Relaxed crystal structures

CuS2 (C2), relaxed in r2SCAN+rVV10:
{"group": "C2", "cell": {"a": 9.706, "b": 3.858, "c": 5.755, "beta": 95.53}, "sites": [["Cu", "4c", 0.324, 0, 0.1409], ["S", "4c", 0.18, 0.5792, 0.245], ["S", "4c", 0.9952, 0.829, 0.3064]]}
